Relaxed structures: amorphous As25In14Sb10Se51

A learned potential made each cell by melting and quenching, and DFT then relaxed it at 0 K.

A cell of the glass, with its volume free (As24In14Sb10Se50), relaxed in r2SCAN+rVV10:
98
Lattice="14.1319 0 0 0 14.1319 0 0 0 14.1319" pbc="T T T"
As 11.863 9.31 0.392
Se 5.656 6.506 0.578
Se 10.146 4.606 0.668
Se 0.789 7.45 0.856
Se 5.192 13.564 0.985
In 7.676 10.349 1.074
Se 1.552 11.05 1.103
Sb 10.463 2.051 1.169
Sb 7.001 4.142 1.211
In 14.13 13.098 1.455
Se 1.746 0.886 1.766
As 0.274 2.761 1.815
Sb 3.566 5.54 1.83
Se 8.944 8.109 1.766
Se 8.014 1.381 1.851
Se 5.328 9.98 2.201
Se 4.785 3.233 2.422
Se 12.347 9.966 2.66
Se 11.99 13.628 2.883
In 6.504 7.638 2.992
Se 8.743 11.826 3.032
As 12.395 6.18 3.216
Sb 0.068 8.188 3.223
Se 7.868 5.08 3.515
Se 10.806 2.759 3.682
Se 1.368 3.919 3.652
As 12.806 1.457 3.957
In 9.621 9.322 4.028
Se 4.222 6.657 4.187
In 6.532 11.171 4.379
Se 4.643 13.082 4.576
Se 1.148 13.009 4.725
In 5.637 4.483 4.789
As 13.49 4.649 4.836
Se 11.005 6.889 5.041
Se 7.312 8.806 5.311
Se 7.523 1.602 5.373
As 9.016 13.77 5.702
As 3 12.115 6.035
As 13.411 12.205 6.025
Se 4.156 2.803 6.119
As 3.014 9.564 6.091
Se 0.623 6.212 6.161
Se 10.922 10.389 6.196
As 12.492 0.432 6.35
In 12.813 8.244 6.49
Se 7.481 12.452 6.932
In 5.483 0.452 6.988
Se 0.826 9.825 7.039
Se 6.85 5.193 7.114
Sb 8.356 3.094 7.424
Se 10.419 0.417 7.542
As 1.886 1.56 7.503
Se 8.992 7.28 8.038
As 4.199 10.286 8.316
As 13.757 0.926 8.383
As 0.247 12.651 8.361
In 4.78 4.056 8.487
Se 3.226 6.371 8.547
Se 6.107 8.903 8.485
Sb 9.966 9.632 8.535
As 3.258 13.811 8.494
Se 12.351 4.143 8.599
In 0.81 5.182 8.679
Se 6.7 1.937 9.035
Se 12.378 8.555 9.13
In 10.998 6.288 9.287
Se 2.181 2.975 9.432
Se 12.418 11.893 9.639
Sb 2.282 9.135 9.879
As 4.29 0.716 10.508
In 6.023 7.599 10.718
Se 5.672 4.988 10.939
Se 5.624 12.84 10.859
Se 1.77 11.464 10.99
Se 0.368 6.078 11.123
Sb 11.949 13.999 11.052
In 12.48 3.988 11.269
In 3.094 5.856 11.26
Se 9.966 2.815 11.379
Se 9.498 13.397 11.497
As 9.887 11.041 11.889
Se 11.078 6.213 11.953
Se 3.746 8.395 11.968
As 2.615 0.207 12.273
Se 8.014 8.171 12.295
As 9.211 4.723 12.526
As 7.562 10.51 12.538
Sb 3.807 11.962 12.584
Se 6.071 2.08 12.844
Se 13.747 2.312 12.763
Se 12.953 12.539 13.149
Se 2.989 3.988 13.239
Sb 0.282 9.582 13.522
As 7.126 0.227 13.948
As 0.675 4.143 13.866
As 3.975 1.387 14.037
As 10.902 11.57 14.089

A cell of the glass, with its volume free (As26In14Sb10Se52), relaxed in r2SCAN+rVV10:
102
Lattice="14.3234 0 0 0 14.3234 0 0 0 14.3234" pbc="T T T"
Se 5.706 6.745 0.429
Sb 6.756 9.434 0.561
As 13.393 12.654 0.743
Se 2.765 13.697 0.837
As 0.167 9.096 0.891
In 10.314 10.444 0.954
Se 13.023 7.153 1.181
Se 12.37 3.682 1.485
In 3.368 7.452 1.648
Se 2.181 4.902 1.684
Se 4.335 10.236 1.749
As 11.731 14.265 1.731
As 4.107 1.274 1.793
Se 9.907 12.805 2.356
Se 8.572 5.931 2.46
Se 8.082 9.839 2.682
Se 12.116 9.923 2.881
As 5.852 14.148 2.855
Se 5.678 3.559 2.979
Se 1.38 8.842 3.026
In 10.456 4.138 3.188
Se 2.337 1.506 3.427
Sb 2.063 13.239 3.55
As 0.818 4.676 3.658
Se 9.424 1.792 4.011
Sb 13.903 7.092 4.027
Sb 9.803 7.692 4.007
Se 13.093 13.015 4.043
Se 4.529 7.251 4.101
As 11.143 11.665 4.216
In 6.654 5.7 4.333
Sb 6.721 1.813 4.528
As 4.532 12.965 4.576
Se 11.211 5.695 5.123
In 2.792 5.602 5.225
Se 8.261 12.433 5.466
Se 12.614 2.882 5.718
Se 7.866 7.916 5.766
In 13.151 0.362 6.027
As 4.504 0.596 6.095
Se 1.354 7.695 6.231
Se 1.184 13.43 6.318
In 10.048 2.061 6.611
Se 7.101 4.464 6.603
As 6.364 11.639 6.634
As 1.513 2.638 7.058
Se 3.461 4.026 7.209
As 8.702 6.121 7.358
Se 12.28 10.229 7.451
As 2.601 0.496 7.68
Se 11.409 0.077 7.902
Se 4.669 7.521 7.865
Sb 0.525 10.578 7.91
As 5.744 13.759 7.912
In 9.23 12.875 7.953
Se 7.733 0.758 8.155
In 12.475 3.882 8.323
Se 12.582 6.491 8.301
Se 7.819 10.592 8.376
Sb 0.75 6.492 8.504
Se 9.881 3.62 8.658
Se 3.511 11.316 8.815
As 0.264 2.51 9.241
As 5.481 5.67 9.186
As 7.496 7.195 9.329
Se 14.233 12.345 9.761
Se 0.941 8.718 9.937
In 3.674 8.87 9.893
In 11.891 10.853 9.945
Se 4.471 2.14 10.181
Se 9.933 12.458 10.592
As 1.552 4.062 10.727
Se 9.323 6.418 10.742
Sb 2.526 12.805 10.708
As 6.611 2.968 10.966
In 7.594 11.06 11.018
Se 5.573 12.925 11.026
Se 4.099 6.196 11.249
Se 11.971 8.707 11.386
Se 12.023 2.522 11.475
As 9.613 8.635 11.607
Se 14.04 5.306 11.7
Se 5.473 9.366 11.884
Sb 12.141 0.024 12.059
As 7.976 1.134 12.087
As 6.062 7.017 12.366
As 3.967 1.656 12.49
Se 2.079 11.072 12.59
Se 1.785 2.662 12.715
As 5.513 3.52 13.137
As 6.41 13.814 13.078
Se 12.115 11.369 13.523
Se 8.684 4.315 13.622
Se 7.896 11.911 13.601
Se 14.149 0.163 13.706
In 10.953 3.039 13.764
Se 1.872 8.003 13.768
Se 10.333 0.382 14.038
Se 9.394 8.254 13.984
Sb 4.177 11.78 13.989
In 0.479 5.703 14.145
As 7.441 2.351 14.224

A cell of the glass, with its volume free (As24In14Sb10Se50), relaxed in r2SCAN+rVV10:
98
Lattice="14.0744 0 0 0 14.0744 0 0 0 14.0744" pbc="T T T"
Se 2.136 12.06 0.016
As 5.601 0.193 0.26
Se 11.319 11.816 0.306
As 11.787 1.758 0.527
Sb 5.126 11.588 0.604
Se 13.756 0.34 0.699
Se 5.33 3.616 0.651
Se 12.674 6.613 0.807
As 10.931 9.503 0.819
In 9.05 13.139 0.847
Se 9.683 3.908 0.908
Se 7.649 7.465 0.885
As 13.328 8.897 0.974
Sb 3.805 6.149 1.078
In 1.122 2.552 1.568
In 7.422 4.942 1.565
Se 7.578 11.098 1.661
Se 2.443 8.401 2.029
Se 6.574 0.644 2.395
Se 10.447 0.754 2.359
Se 13.104 3.676 2.52
In 12.412 12.991 2.752
Se 2.645 4.741 2.924
Se 2.654 0.921 3
Sb 4.764 9.195 3.008
Se 0.321 11.312 3.024
Sb 4.64 2.954 3.222
As 10.931 9.275 3.344
As 13.459 9.181 3.431
Se 4.108 11.542 3.829
In 6.637 12.373 3.825
Se 6.39 5.276 3.946
Se 10.408 11.494 3.894
As 2.14 2.37 4.938
In 13.49 2.774 4.945
Se 13.056 0.089 5.278
Se 4.063 7.989 5.304
Se 8.267 13.829 5.349
Se 10.857 3.25 5.398
Se 7.483 10.055 5.361
As 0.262 6.526 5.701
As 2.4 9.583 5.918
As 1.066 13.131 5.932
Se 4.628 0.057 6.046
Sb 7.463 3.808 5.968
Se 11.926 7.053 6.295
Sb 9.28 11.714 6.501
Se 8.177 6.243 6.567
Se 4.898 3.833 6.729
Se 0.564 4.5 6.838
As 2.5 0.924 6.879
Se 12.878 10.738 7.17
In 6.005 10.426 7.425
As 1.127 8.107 7.484
In 10.803 2.127 7.668
Se 3.446 10.866 7.727
As 11.63 5.25 7.841
Sb 6.466 0.536 7.874
Sb 5.447 6.518 7.874
As 0.348 12.225 8.143
Se 13.401 2.053 8.569
As 9.284 5.758 8.705
Se 9.773 8.961 8.734
Se 7.348 12.288 8.729
Se 10.532 13.767 8.691
Se 8.712 3.357 8.809
Se 2.728 6.857 8.76
In 12.422 8.73 8.861
As 12.84 13.919 9.218
In 4.572 3.205 9.298
Se 6.249 8.678 9.342
Se 12.992 6.257 9.68
Se 4.958 0.777 9.99
In 3.615 9.065 9.951
Se 2.067 3.771 10.192
Se 5.788 5.347 10.172
Sb 10.037 10.544 10.755
Se 1.608 10.571 10.974
As 11.107 2.895 11.309
In 0.474 2.03 11.509
Se 12.378 9.552 11.505
As 13.217 13.776 11.723
Se 9.757 6.244 11.801
As 2.991 12.348 11.85
As 5.246 11.159 12.017
Se 1.247 7.223 12.181
As 3.312 4.064 12.283
In 12.451 6.864 12.284
As 11.015 0.648 12.353
Sb 8.902 3.816 12.547
Se 4.475 8.919 12.54
Se 8.357 9.762 12.53
Se 12.942 3.841 12.605
As 7.699 7.435 12.595
Se 7.613 0.1 13.008
Se 2.49 2.042 13.36
As 1.671 5.392 13.642
In 1.933 9.443 13.612

A cell of the glass, with its volume free (As26In14Sb10Se52), relaxed in r2SCAN+rVV10:
102
Lattice="14.2723 0 0 0 14.2723 0 0 0 14.2723" pbc="T T T"
Se 12.061 1.291 0.146
Se 1.741 6.494 0.12
In 14.069 12.519 0.096
Se 8.174 2.075 0.173
Se 5.378 5.49 0.337
As 6.161 7.781 0.307
In 9.715 14.131 0.324
Se 1.242 0.31 0.709
As 2.506 3.207 0.763
Se 11.532 11.952 0.781
Sb 3.636 13.548 1.147
Se 4.475 1.854 1.162
Se 7.644 12.505 1.173
As 4.749 9.449 1.372
Se 1.353 10.812 1.379
As 3.361 5.456 1.602
As 9.262 9.74 1.845
Sb 13.293 9.578 2.105
Se 10.952 7.962 2.204
As 7.47 7.899 2.376
Se 11.079 3.898 2.61
Sb 9.176 5.794 2.676
Se 1.124 3.277 2.82
Se 10.391 14.202 3.032
Se 0.37 7.605 3.098
As 3.83 8.251 3.334
Se 7.283 4.104 3.396
As 8.346 12.899 3.402
In 1.239 0.739 3.541
In 9.253 2.238 3.674
Se 3.757 0.268 4.092
Se 7.042 0.57 4.065
Se 13.64 13.373 4.216
As 5.979 7.408 4.277
As 12.881 6.926 4.535
As 5.785 10.992 4.568
Se 3.517 10.194 4.714
Sb 3.443 3.581 4.884
Se 12.68 10.4 5.249
Se 9.607 6.418 5.321
Sb 14.101 4.785 5.514
Sb 9.125 9.067 5.553
Se 2.266 5.836 5.665
As 0.409 11.762 5.684
As 6.466 9.074 5.994
As 3.287 13.197 6.039
In 7.814 4.403 6.107
Se 1.699 2.153 6.266
Se 9.645 2.476 6.3
Se 9.157 12.213 6.436
Se 5.558 12.447 6.496
In 7.975 0.335 6.566
As 13.015 8.376 6.619
Se 5.357 3.373 6.781
Se 0.982 8.764 7.251
As 12.142 13.87 7.36
As 3.225 0.812 7.645
Se 13.289 5.368 7.884
As 14.018 12.447 8.082
Se 7.638 5.907 8.267
Sb 9.921 8.463 8.288
In 1.465 6.405 8.461
As 10.204 12.597 8.565
Se 6.944 0.895 8.834
As 1.235 0.041 8.886
Se 11.4 10.536 8.929
In 5.204 4.831 9.045
Se 4.082 7.338 9.033
Se 12.02 1.194 9.165
As 14.27 2.224 9.216
Se 3.72 12.156 9.233
As 7.434 9.178 9.273
Se 2.562 4.105 9.475
In 6.117 12.954 9.996
Se 8.056 11.242 10.305
In 8.435 5.558 10.847
As 2.426 13.346 10.896
Se 0.479 6.693 11.11
Se 10.875 7.024 11.052
Se 9.984 3.329 11.224
Sb 12.661 4.994 11.186
Se 3.664 1.124 11.305
Se 7.354 7.97 11.303
Se 6.191 4.135 11.416
As 3.979 7.245 11.432
Se 0 2.296 11.592
Se 2.676 9.267 11.591
As 2.311 5.233 11.728
Sb 7.944 1.761 11.77
Se 13.578 12.427 11.809
In 12.236 0.493 11.891
Se 9.722 13.765 11.921
As 5.505 14.195 12.283
Sb 11.383 10.785 12.714
Se 4.27 12.337 13.16
Se 13.122 8.943 13.617
In 10.935 7.254 13.736
Se 12.68 5.072 13.789
Se 9.057 9.457 13.752
In 10.511 3.47 14.115
In 2.607 8.974 14.145
Se 8.848 5.629 14.206

A cell of the glass, with its volume free (As24In14Sb10Se50), relaxed in r2SCAN+rVV10:
98
Lattice="14.061 0 0 0 14.061 0 0 0 14.061" pbc="T T T"
As 10.258 1.193 0.06
As 7.866 1.956 0.073
Se 1.192 13.041 0.212
Se 1.417 7.473 0.616
Se 9.779 10.905 0.709
As 13.599 0.665 1.015
Sb 2.908 2.095 0.955
Se 7.308 13.821 0.995
As 11.447 6.662 1.454
As 13.928 5.858 1.573
Se 7.769 6.047 1.584
Se 4.292 4.029 1.746
Se 5.504 10.537 2.079
As 10.765 1.981 2.392
As 0.635 2.357 2.428
In 6.157 7.919 2.435
In 8.065 11.096 2.544
Se 1.558 10.712 2.896
As 13.17 13.338 3.046
Se 8.571 2.509 3.239
Se 3.908 6.832 3.324
As 10.763 13.79 3.411
Se 11.2 5.465 3.533
Se 4.549 13.659 3.48
As 11.947 9.931 3.703
Sb 8.595 5.12 3.831
Se 0.368 6.635 3.839
Se 8.618 8.723 3.793
In 2.346 8.701 4.32
As 0.532 0.819 4.377
As 3.914 1.629 4.586
As 13.975 11.132 4.574
Se 7.929 12.194 4.887
Se 5.867 3.099 4.997
Se 1.985 3.981 5.214
Sb 12.557 7.842 5.246
As 12.772 2.198 5.372
In 4.377 5.204 5.433
Se 4.75 9.629 5.483
As 11.217 0.318 5.739
In 4.905 12.29 5.688
As 8.673 10.083 5.794
Se 11.075 10.589 5.893
Se 6.742 6.763 6.23
Se 0.612 9.241 6.291
Sb 8.998 1.782 6.413
Se 10.076 4.2 6.609
As 6.165 0.07 7.106
As 3.944 1.201 7.07
Se 2.631 13.218 7.173
In 1.035 3.959 7.539
Se 3.469 6.616 7.541
As 5.273 8.257 7.475
Se 13.458 1.871 7.678
Se 9.899 7.66 8.086
In 8.185 5.535 8.23
Se 6.366 3.546 8.475
Se 13.265 5.582 8.639
Se 9.668 11.558 8.83
Se 9.841 1.207 8.896
In 11.472 3.467 8.881
Se 6.314 13.001 9.198
Se 2.879 9.962 9.277
Sb 8.319 9.369 9.365
In 3.791 12.388 9.425
Se 13.03 12.961 9.577
Se 2.42 3.372 9.687
In 4.498 5.092 9.79
Se 12.96 9.208 9.79
In 8.033 2.587 10.227
Se 6.439 7.012 10.193
Se 9.602 4.79 10.467
In 11.185 7.315 10.457
Sb 11.44 11.18 10.631
In 0.366 4.565 10.915
As 0.558 12.045 11.118
Se 12.668 2.572 11.206
Se 2.738 6.791 11.178
Sb 4.208 9.01 11.296
Se 3.664 13.965 11.532
Se 9.398 8.866 11.682
As 1.383 0.133 12.049
Se 7.113 1.034 12.032
Se 5.381 4.245 12.249
Sb 0.434 8.529 12.204
Se 12.962 6.407 12.342
Se 6.542 10.984 12.407
As 6.835 6.133 12.473
Sb 8.605 12.549 13.132
As 13.088 12.038 13.155
Se 2.99 10.326 13.319
Se 1.548 3.694 13.375
Sb 12.048 3.14 13.706
In 3.353 5.612 13.779
Se 5.288 7.54 13.778
Se 12.883 9.831 13.878
As 4.878 11.701 13.946
Se 10.34 5.084 14.023

A cell of the glass, with its volume free (As26In14Sb10Se52), relaxed in r2SCAN+rVV10:
102
Lattice="14.2888 0 0 0 14.2888 0 0 0 14.2888" pbc="T T T"
As 12.322 7.799 0.124
Se 6.8 9.4 0.129
As 4.267 4.52 0.153
As 6.789 4.159 0.436
Sb 8.43 7.33 0.499
Sb 3.153 11.088 0.525
Se 8.487 0.838 0.628
Se 3.231 8.707 1.41
Se 13.972 9.038 1.382
Se 1.321 5.769 1.712
In 10.216 13.6 1.838
Se 2.03 0.081 1.949
Se 12.701 0.074 2.032
Se 10.445 11.074 1.966
Se 6.839 5.919 2.063
As 7.409 10.496 2.2
As 1.365 12.135 2.333
In 12.954 11.441 2.505
In 8.644 2.331 2.796
As 5.161 11.437 2.858
As 0.155 3.817 2.977
Se 10.775 3.838 2.969
As 3.327 5.521 3.018
As 2.585 3.171 3.142
Se 5.706 13.777 3.051
Se 10.841 7.611 3.288
In 13.625 7.9 3.766
Se 7.19 8.711 3.814
Se 6.417 2.921 3.95
Se 9.659 0.29 4.307
In 3.278 14.165 4.413
Se 1.851 11.905 4.624
Se 14.136 1.599 4.717
Se 13.848 5.437 4.721
In 11.572 1.976 4.777
As 10.535 9.308 4.98
Se 12.873 10.207 4.99
In 10.695 5.569 5.091
Se 3.128 2.361 5.307
Se 1.991 8.497 5.288
Sb 5.75 10.483 5.342
As 2.63 6.167 5.421
Se 7.931 11.88 5.395
As 6.742 13.937 5.396
Se 8.088 5.508 5.881
Se 4.929 6.341 5.942
As 7.713 3.037 5.978
Se 4.79 13.108 6.465
Se 12.57 13.759 6.74
Se 11.636 3.689 6.776
Se 11.043 7.751 6.818
As 0.285 0.759 6.958
As 1.339 4.867 7.348
Se 6.132 2.518 7.668
Se 14.048 6.565 7.745
As 1.887 8.629 7.778
Se 3.659 10.345 7.912
In 4.992 4.821 8.063
In 8.83 6.752 8.159
As 14.106 10.025 8.2
Se 9.447 14.01 8.19
Se 7.661 9.187 8.316
As 13.971 2.62 8.706
Sb 9.857 3.125 8.731
Se 0.701 12.114 8.982
As 5.63 8.132 9.214
Sb 11.728 13.447 9.238
Se 2.718 5.125 9.29
Se 6.695 5.94 9.731
Se 10.876 10.781 9.657
Se 3.023 0.849 9.804
Se 10.407 5.454 9.831
Se 5.866 13.14 9.827
Se 11.953 2.026 9.912
Sb 2.957 11.464 10.112
In 13.349 5.307 10.293
As 13.723 8.759 10.313
In 8.192 14.122 10.437
Sb 0.73 1.317 10.864
In 8.351 9.935 10.913
Se 8.452 2.277 11.29
Se 5.768 9.194 11.327
As 12.6 10.682 11.364
Sb 1.783 9.257 11.519
Sb 4.671 1.873 11.556
Se 9.867 8.045 11.967
As 5.823 12.319 12.073
As 1.183 3.502 12.343
Se 8.335 12.242 12.357
Se 4.171 6.031 12.641
Se 11.524 13.789 12.738
Se 7.889 5.484 13.046
Se 13.928 6.63 13.043
In 10.257 1.759 13.106
Se 1.029 11.179 13.105
As 11.174 9.675 13.155
Se 5.022 14.237 13.279
Se 11.83 3.758 13.481
As 3.055 2.442 13.612
In 2.182 7.301 13.733
Sb 13.756 0.073 13.906
As 13.898 2.798 14.18
